Relaxed structures from a DFT study of these cases:
- Mo(CO)6 adsorbed on bare cubic TaN(100), distorted
- the reaction Mo(CO)6 → Mo(CO)5* + CO* on bare cubic TaN(100), distorted

They can include metastable forms and reference structures, such as a clean host or a free molecule. Learned potentials proposed many of the starting structures, and made any amorphous part.

A slab (C6MoN48O6Ta48), relaxed in r2SCAN+rVV10 with the first 32 atoms held:
109
Lattice="12.4087 0 0 0 12.4087 0 0 0 25" pbc="T T F"
N 0 0 6
N 3.102 0 6
N 6.204 0 6
N 9.306 0 6
Ta 1.551 1.551 6
Ta 4.653 1.551 6
Ta 7.755 1.551 6
Ta 10.858 1.551 6
N 0 3.102 6
N 3.102 3.102 6
N 6.204 3.102 6
N 9.306 3.102 6
Ta 1.551 4.653 6
Ta 4.653 4.653 6
Ta 7.755 4.653 6
Ta 10.858 4.653 6
N 0 6.204 6
N 3.102 6.204 6
N 6.204 6.204 6
N 9.306 6.204 6
Ta 1.551 7.755 6
Ta 4.653 7.755 6
Ta 7.755 7.755 6
Ta 10.858 7.755 6
N 0 9.306 6
N 3.102 9.306 6
N 6.204 9.306 6
N 9.306 9.306 6
Ta 1.551 10.858 6
Ta 4.653 10.858 6
Ta 7.755 10.858 6
Ta 10.858 10.858 6
N 10.874 1.325 8.101
N 4.728 1.388 8.114
N 1.477 1.644 8.15
N 7.696 1.772 8.105
Ta 6.004 3.125 8.132
Ta 12.202 3.072 8.117
N 1.504 4.444 8.122
N 7.757 4.511 8.135
N 4.647 4.839 8.107
N 10.895 4.812 8.097
Ta 0.161 6.23 8.121
Ta 6.4 6.231 8.112
N 4.656 7.531 8.104
N 10.925 7.675 8.104
N 7.792 7.92 8.117
N 1.539 7.96 8.104
Ta 6.033 9.266 8.139
Ta 12.3 9.431 8.144
N 7.755 10.645 8.106
N 1.666 10.694 8.136
N 4.704 10.999 8.114
N 10.733 11.025 8.051
Ta 0.1 12.276 8.141
Ta 3.045 0.003 8.234
Ta 9.129 0.009 8.225
Ta 3.208 3.061 8.191
Ta 9.434 3.122 8.207
Ta 2.958 6.202 8.232
Ta 3.267 9.288 8.227
Ta 6.387 12.393 8.162
Ta 9.265 6.22 8.343
Ta 9.457 9.281 8.322
Ta 4.527 1.459 10.228
Ta 7.779 1.513 10.191
Ta 10.73 1.663 10.185
Ta 4.556 4.639 10.184
Ta 1.668 4.734 10.198
Ta 4.579 7.75 10.19
Ta 10.831 10.79 10.248
Ta 7.817 10.889 10.206
Ta 1.693 10.974 10.243
Ta 4.556 10.957 10.24
Ta 1.681 1.418 10.251
N 6.16 3.097 10.335
N 12.383 3.107 10.307
Ta 7.827 4.737 10.348
N 0.067 6.189 10.346
N 6.132 6.174 10.341
Ta 1.668 7.687 10.253
Ta 7.776 7.661 10.324
N 0.064 9.298 10.297
N 12.404 0.026 10.353
Ta 10.836 4.7 10.394
Ta 10.818 7.716 10.406
N 6.177 9.31 10.354
N 6.223 0.008 10.47
N 9.205 3.124 10.549
N 9.334 0.018 10.568
N 3.051 3.077 10.563
N 3.104 9.336 10.551
N 9.205 9.272 10.571
N 3.182 6.184 10.687
N 3.113 12.405 10.981
N 8.508 6.228 11.628
C 9.897 6.321 11.869
O 10.47 5.063 12.255
O 1.35 7.653 12.52
O 10.985 10.716 12.473
C 10.907 9.585 12.84
C 0.255 7.614 12.968
Mo 10.8 7.809 13.607
C 8.772 8.169 13.862
O 7.662 8.435 13.897
C 10.652 5.979 14.688
O 10.582 5.048 15.332
C 11.369 8.654 15.335
O 11.716 9.183 16.291

A slab (C6MoN48O6Ta48), relaxed in r2SCAN+rVV10 with the first 32 atoms held:
109
Lattice="12.4087 0 0 0 12.4087 0 0 0 25" pbc="T T F"
N 0 0 6
N 3.102 0 6
N 6.204 0 6
N 9.306 0 6
Ta 1.551 1.551 6
Ta 4.653 1.551 6
Ta 7.755 1.551 6
Ta 10.858 1.551 6
N 0 3.102 6
N 3.102 3.102 6
N 6.204 3.102 6
N 9.306 3.102 6
Ta 1.551 4.653 6
Ta 4.653 4.653 6
Ta 7.755 4.653 6
Ta 10.858 4.653 6
N 0 6.204 6
N 3.102 6.204 6
N 6.204 6.204 6
N 9.306 6.204 6
Ta 1.551 7.755 6
Ta 4.653 7.755 6
Ta 7.755 7.755 6
Ta 10.858 7.755 6
N 0 9.306 6
N 3.102 9.306 6
N 6.204 9.306 6
N 9.306 9.306 6
Ta 1.551 10.858 6
Ta 4.653 10.858 6
Ta 7.755 10.858 6
Ta 10.858 10.858 6
N 4.649 1.34 8.096
N 10.83 1.391 8.143
N 1.597 1.712 8.105
N 7.793 1.749 8.127
Ta 3.318 3.084 8.124
Ta 9.467 3.148 8.105
N 1.621 4.466 8.1
N 7.754 4.555 8.102
N 4.627 4.823 8.121
N 10.89 4.849 8.12
Ta 2.92 6.224 8.146
Ta 9.188 6.257 8.135
N 4.632 7.609 8.122
N 10.926 7.578 8.114
N 7.692 7.885 8.115
N 1.59 7.969 8.115
Ta 9.439 9.228 8.116
Ta 3.302 9.352 8.122
N 1.555 10.677 8.1
N 7.787 10.669 8.093
N 10.824 10.995 8.131
N 4.653 11.083 8.101
Ta 9.147 12.405 8.129
Ta 6.056 3.122 8.201
Ta 12.333 3.099 8.213
Ta 0.18 6.214 8.204
Ta 6.051 9.312 8.215
Ta 0.137 12.407 8.207
Ta 2.908 12.391 8.159
Ta 12.299 9.3 8.266
Ta 6.353 12.405 8.253
Ta 6.291 6.201 8.398
Ta 7.654 1.472 10.203
Ta 1.426 1.619 10.217
Ta 4.711 1.604 10.185
Ta 10.985 1.671 10.236
Ta 1.458 4.56 10.215
Ta 11.015 4.557 10.219
Ta 1.476 7.789 10.205
Ta 4.737 10.809 10.194
Ta 10.978 10.762 10.217
Ta 1.465 10.869 10.2
Ta 7.679 10.944 10.236
N 9.31 0.027 10.347
N 9.328 3.114 10.34
Ta 4.757 4.764 10.334
N 9.424 6.195 10.327
Ta 4.718 7.647 10.316
Ta 10.989 7.824 10.265
N 9.328 9.333 10.309
N 3.074 0.02 10.365
N 3.128 3.106 10.373
Ta 7.757 4.72 10.441
N 3.021 6.188 10.354
Ta 7.742 7.666 10.406
N 3.129 9.307 10.358
N 6.237 3.11 10.516
N 0.016 6.186 10.538
N 6.214 9.264 10.495
N 6.098 0.02 10.634
N 12.366 0.012 10.569
N 0.086 9.335 10.739
N 0.031 3.102 10.914
N 5.449 6.237 11.647
C 6.835 6.316 11.896
O 7.396 5.057 12.299
O 10.672 7.765 12.52
O 7.811 10.756 12.481
C 7.762 9.629 12.855
C 9.577 7.694 12.962
Mo 7.716 7.841 13.613
C 5.682 8.146 13.913
O 4.569 8.388 13.987
C 7.663 6.013 14.707
C 8.279 8.704 15.333
O 7.658 5.092 15.369
O 8.63 9.236 16.286

A slab (C6MoN48O6Ta48), relaxed in r2SCAN+rVV10 with the first 32 atoms held:
109
Lattice="12.4087 0 0 0 12.4087 0 0 0 25" pbc="T T F"
N 0 0 6
N 3.102 0 6
N 6.204 0 6
N 9.306 0 6
Ta 1.551 1.551 6
Ta 4.653 1.551 6
Ta 7.755 1.551 6
Ta 10.858 1.551 6
N 0 3.102 6
N 3.102 3.102 6
N 6.204 3.102 6
N 9.306 3.102 6
Ta 1.551 4.653 6
Ta 4.653 4.653 6
Ta 7.755 4.653 6
Ta 10.858 4.653 6
N 0 6.204 6
N 3.102 6.204 6
N 6.204 6.204 6
N 9.306 6.204 6
Ta 1.551 7.755 6
Ta 4.653 7.755 6
Ta 7.755 7.755 6
Ta 10.858 7.755 6
N 0 9.306 6
N 3.102 9.306 6
N 6.204 9.306 6
N 9.306 9.306 6
Ta 1.551 10.858 6
Ta 4.653 10.858 6
Ta 7.755 10.858 6
Ta 10.858 10.858 6
Ta 9.105 0.013 8.148
N 10.839 1.374 8.119
N 1.52 1.736 8.072
N 7.777 1.741 8.084
Ta 3.284 3.107 8.124
Ta 6 3.067 8.1
N 1.529 4.482 8.113
N 7.738 4.464 8.052
N 10.856 4.85 8.114
Ta 2.947 6.177 8.11
N 4.651 7.576 8.133
N 10.834 7.564 8.123
N 1.593 7.927 8.119
N 7.819 7.933 8.108
Ta 3.288 9.307 8.118
Ta 9.507 9.31 8.138
N 1.593 10.691 8.123
N 7.797 10.681 8.11
N 4.644 11.036 8.12
N 10.847 11.06 8.117
Ta 0.14 0.009 8.248
Ta 2.952 0.043 8.158
Ta 6.353 0.016 8.181
N 4.631 1.387 8.206
Ta 9.479 3.113 8.153
N 4.672 4.801 8.172
Ta 0.14 6.202 8.242
Ta 6.356 6.191 8.229
Ta 9.122 6.184 8.171
Ta 6.12 9.3 8.221
Ta 12.299 9.309 8.195
Ta 12.265 3.112 8.253
Ta 10.961 1.593 10.214
N 3.049 3.04 10.195
N 6.237 3.21 10.202
Ta 10.94 4.633 10.212
Ta 7.727 4.753 10.229
Ta 1.448 7.731 10.207
Ta 4.772 7.838 10.235
Ta 7.648 7.822 10.22
Ta 10.923 7.79 10.218
Ta 4.743 10.716 10.223
Ta 7.664 10.73 10.21
Ta 10.937 10.824 10.21
Ta 1.44 10.867 10.217
Ta 1.535 1.456 10.259
Ta 7.636 1.485 10.298
Ta 1.461 4.735 10.322
N 3.105 6.285 10.282
N 9.294 12.379 10.341
N 9.34 3.092 10.371
N 9.318 6.259 10.414
N 3.09 9.287 10.386
N 9.336 9.305 10.449
N 3.13 12.347 10.361
N 6.177 12.275 10.428
N 6.151 6.213 10.506
N 0.033 3.101 10.572
Ta 4.547 4.626 10.58
N 12.34 12.387 10.646
Ta 4.822 1.549 10.651
N 12.328 6.242 10.665
N 0.019 9.303 10.7
N 6.217 9.297 10.892
C 6.12 1.715 12.248
C 3.319 4.483 12.222
O 7.359 1.476 12.394
O 2.077 4.7 12.36
O 2.031 1.579 12.453
O 7.41 4.584 12.475
C 3.119 1.99 12.764
C 6.348 4.177 12.852
Mo 4.716 3.108 13.272
C 3.877 4.27 14.724
C 5.472 1.946 14.772
O 3.407 4.936 15.525
O 5.886 1.291 15.612

A slab (C6MoN48O6Ta48), relaxed in r2SCAN+rVV10 with the first 32 atoms held:
109
Lattice="12.4087 0 0 0 12.4087 0 0 0 25" pbc="T T F"
N 0 0 6
N 3.102 0 6
N 6.204 0 6
N 9.306 0 6
Ta 1.551 1.551 6
Ta 4.653 1.551 6
Ta 7.755 1.551 6
Ta 10.858 1.551 6
N 0 3.102 6
N 3.102 3.102 6
N 6.204 3.102 6
N 9.306 3.102 6
Ta 1.551 4.653 6
Ta 4.653 4.653 6
Ta 7.755 4.653 6
Ta 10.858 4.653 6
N 0 6.204 6
N 3.102 6.204 6
N 6.204 6.204 6
N 9.306 6.204 6
Ta 1.551 7.755 6
Ta 4.653 7.755 6
Ta 7.755 7.755 6
Ta 10.858 7.755 6
N 0 9.306 6
N 3.102 9.306 6
N 6.204 9.306 6
N 9.306 9.306 6
Ta 1.551 10.858 6
Ta 4.653 10.858 6
Ta 7.755 10.858 6
Ta 10.858 10.858 6
N 4.599 1.38 8.102
N 10.842 1.365 8.143
N 7.794 1.712 8.147
N 1.591 1.76 8.121
Ta 9.486 3.102 8.12
N 1.584 4.466 8.104
N 7.802 4.495 8.124
N 4.605 4.844 8.12
N 10.853 4.837 8.102
Ta 9.189 6.261 8.113
N 4.625 7.559 8.093
N 7.734 7.937 8.122
N 1.525 7.965 8.053
Ta 9.458 9.318 8.148
N 1.557 10.665 8.068
N 7.716 10.681 8.12
N 4.593 11.025 8.107
N 10.879 11.045 8.072
Ta 9.161 12.368 8.135
Ta 0.147 0.008 8.233
Ta 2.903 0.006 8.159
Ta 6.284 0.004 8.213
Ta 3.314 3.11 8.158
Ta 6.077 3.105 8.171
Ta 12.286 3.109 8.24
Ta 0.149 6.225 8.182
Ta 2.904 6.226 8.209
Ta 6.297 6.197 8.212
N 10.858 7.623 8.232
Ta 3.282 9.281 8.161
Ta 6.035 9.304 8.195
Ta 12.2 9.306 8.162
Ta 7.613 1.445 10.245
Ta 4.755 1.469 10.224
Ta 1.464 1.587 10.218
Ta 10.958 1.659 10.235
Ta 1.478 4.597 10.196
Ta 4.756 4.741 10.232
Ta 7.617 4.75 10.222
Ta 1.615 7.695 10.202
Ta 4.755 7.682 10.217
Ta 7.618 7.66 10.221
Ta 4.745 10.948 10.226
Ta 1.509 10.979 10.169
Ta 7.594 10.972 10.229
N 9.294 3.104 10.344
Ta 10.927 4.597 10.273
N 9.253 6.229 10.318
N 0.136 9.308 10.346
N 9.138 9.291 10.299
Ta 10.809 10.736 10.289
N 9.278 0.024 10.363
N 3.142 3.103 10.367
N 0.017 6.263 10.384
N 3.137 9.34 10.352
N 3.066 0.039 10.47
N 12.35 0.004 10.54
N 6.222 3.102 10.542
N 3.112 6.144 10.467
N 6.185 9.319 10.536
N 0.058 3.102 10.729
Ta 10.814 7.88 10.806
N 6.175 0.008 10.933
N 6.184 6.197 10.898
O 10.817 5.091 12.342
C 10.81 9.377 12.395
O 10.653 10.625 12.373
C 10.868 6.326 12.48
O 1.661 7.724 12.5
C 0.651 7.793 13.111
Mo 11.218 7.865 13.812
O 7.999 7.915 14.136
C 9.14 7.898 14.104
C 11.576 9.412 15.129
C 11.544 6.486 15.295
O 11.801 10.289 15.827
O 11.751 5.693 16.092

A slab (C6MoN48O6Ta48), relaxed in r2SCAN+rVV10 with the first 32 atoms held:
109
Lattice="12.4087 0 0 0 12.4087 0 0 0 25" pbc="T T F"
N 0 0 6
N 3.102 0 6
N 6.204 0 6
N 9.306 0 6
Ta 1.551 1.551 6
Ta 4.653 1.551 6
Ta 7.755 1.551 6
Ta 10.858 1.551 6
N 0 3.102 6
N 3.102 3.102 6
N 6.204 3.102 6
N 9.306 3.102 6
Ta 1.551 4.653 6
Ta 4.653 4.653 6
Ta 7.755 4.653 6
Ta 10.858 4.653 6
N 0 6.204 6
N 3.102 6.204 6
N 6.204 6.204 6
N 9.306 6.204 6
Ta 1.551 7.755 6
Ta 4.653 7.755 6
Ta 7.755 7.755 6
Ta 10.858 7.755 6
N 0 9.306 6
N 3.102 9.306 6
N 6.204 9.306 6
N 9.306 9.306 6
Ta 1.551 10.858 6
Ta 4.653 10.858 6
Ta 7.755 10.858 6
Ta 10.858 10.858 6
N 4.682 1.32 8.096
N 10.792 1.419 8.067
N 1.577 1.711 8.109
N 7.707 1.699 8.106
Ta 6.011 3.086 8.136
Ta 12.281 3.067 8.129
N 1.602 4.437 8.124
N 7.706 4.494 8.125
N 4.734 4.843 8.104
N 10.885 4.779 8.115
Ta 0.204 6.143 8.106
Ta 6.418 6.229 8.146
N 10.972 7.534 8.109
N 4.729 7.588 8.111
N 1.529 7.916 8.132
N 7.734 7.965 8.074
N 7.811 10.609 8.082
N 1.578 10.691 8.118
N 4.606 11.037 8.085
N 10.782 11.022 8.068
Ta 6.381 12.321 8.143
Ta 0.098 0.012 8.217
Ta 3.279 3.088 8.183
Ta 3.039 6.195 8.199
Ta 9.206 6.188 8.203
Ta 9.475 9.242 8.181
Ta 3.262 9.285 8.199
Ta 6.043 9.343 8.187
Ta 12.258 9.339 8.167
Ta 9.103 12.388 8.169
Ta 9.398 3.15 8.313
Ta 2.93 12.405 8.261
Ta 4.558 1.515 10.188
Ta 1.684 4.715 10.212
Ta 4.556 4.689 10.208
Ta 1.685 7.622 10.225
Ta 7.782 7.649 10.171
Ta 4.538 7.665 10.217
Ta 10.771 7.764 10.181
Ta 4.583 10.753 10.192
N 9.412 0.072 10.292
Ta 1.635 1.565 10.343
Ta 10.861 1.628 10.281
Ta 7.792 1.663 10.256
N 6.113 3.099 10.345
N 0.102 3.163 10.328
Ta 7.851 4.582 10.317
N 0.017 6.151 10.338
Ta 1.526 10.817 10.313
Ta 10.986 10.811 10.258
Ta 7.893 11.016 10.267
N 6.211 0.017 10.362
N 6.218 6.165 10.387
N 0.04 9.114 10.368
N 6.205 9.261 10.385
Ta 10.85 4.582 10.492
N 9.298 9.349 10.452
N 3.098 3.09 10.567
N 9.345 6.195 10.569
N 3.062 9.276 10.57
N 3.14 12.323 10.559
N 3.142 6.173 10.88
N 8.567 3.066 11.56
N 12.394 11.469 11.611
C 9.908 2.93 11.929
C 12.261 0.322 12.104
O 1.028 1.013 12.134
O 10.481 4.176 12.331
O 8.311 11.478 12.517
C 9.18 12.254 12.814
Mo 10.569 1.138 13.283
C 12.027 2.54 13.928
O 0.382 3.277 14.334
C 9.244 2.03 14.544
C 11.205 12.227 14.659
O 8.492 2.559 15.228
O 11.588 11.451 15.413

A slab (C6MoN48O6Ta48), relaxed in r2SCAN+rVV10 with the first 32 atoms held:
109
Lattice="12.4087 0 0 0 12.4087 0 0 0 25" pbc="T T F"
N 0 0 6
N 3.102 0 6
N 6.204 0 6
N 9.306 0 6
Ta 1.551 1.551 6
Ta 4.653 1.551 6
Ta 7.755 1.551 6
Ta 10.858 1.551 6
N 0 3.102 6
N 3.102 3.102 6
N 6.204 3.102 6
N 9.306 3.102 6
Ta 1.551 4.653 6
Ta 4.653 4.653 6
Ta 7.755 4.653 6
Ta 10.858 4.653 6
N 0 6.204 6
N 3.102 6.204 6
N 6.204 6.204 6
N 9.306 6.204 6
Ta 1.551 7.755 6
Ta 4.653 7.755 6
Ta 7.755 7.755 6
Ta 10.858 7.755 6
N 0 9.306 6
N 3.102 9.306 6
N 6.204 9.306 6
N 9.306 9.306 6
Ta 1.551 10.858 6
Ta 4.653 10.858 6
Ta 7.755 10.858 6
Ta 10.858 10.858 6
N 4.65 4.853 8.043
Ta 9.145 0.014 8.13
N 4.625 1.375 8.137
N 10.852 1.367 8.142
N 1.608 1.713 8.121
N 7.788 1.762 8.145
Ta 9.49 3.109 8.098
N 1.591 4.481 8.116
N 7.776 4.545 8.098
N 10.876 4.839 8.119
Ta 2.91 6.229 8.128
Ta 9.172 6.266 8.137
N 4.625 7.614 8.142
N 10.924 7.581 8.101
N 1.597 7.97 8.112
Ta 9.424 9.208 8.127
Ta 3.319 9.34 8.141
N 1.566 10.663 8.098
N 7.793 10.69 8.093
N 10.809 10.984 8.122
N 4.648 11.09 8.085
Ta 6.341 0.015 8.247
Ta 3.28 3.115 8.186
Ta 6.09 3.129 8.201
Ta 12.332 3.091 8.217
Ta 0.17 6.217 8.212
N 7.697 7.903 8.184
Ta 6.057 9.321 8.176
Ta 0.139 12.394 8.19
Ta 2.908 12.399 8.151
Ta 12.301 9.299 8.271
Ta 6.297 6.259 8.406
Ta 4.594 4.548 10.12
Ta 4.716 1.549 10.227
Ta 7.645 1.473 10.22
Ta 1.423 1.614 10.241
Ta 10.975 1.65 10.237
Ta 1.452 4.52 10.24
Ta 11.009 4.538 10.224
Ta 1.491 7.748 10.202
Ta 10.984 10.755 10.213
Ta 1.474 10.852 10.198
Ta 4.699 10.867 10.171
Ta 7.678 11 10.23
N 9.328 0.028 10.342
N 9.332 3.093 10.341
Ta 7.699 4.683 10.34
N 3.065 6.16 10.325
N 9.46 6.201 10.275
Ta 10.982 7.815 10.261
N 9.309 9.321 10.311
N 3.066 0 10.395
Ta 4.779 7.69 10.383
N 3.154 9.28 10.361
N 6.228 9.353 10.426
N 3.07 3.012 10.513
N 6.226 3.116 10.546
N 0.026 6.162 10.533
Ta 7.73 7.634 10.548
N 12.372 12.394 10.566
N 6.106 0.012 10.661
N 0.1 9.316 10.72
N 0.005 3.079 10.947
N 7.085 5.821 11.72
C 6.425 6.964 12.096
O 5.047 6.93 12.191
O 10.602 7.79 12.496
O 7.845 10.957 12.491
C 9.483 7.8 12.894
C 7.781 9.877 12.97
Mo 7.695 8.082 13.716
C 5.813 8.599 14.446
C 7.498 6.119 14.485
O 4.784 8.945 14.794
O 7.379 5.07 14.904
C 8.6 8.68 15.419
O 9.138 9.034 16.366
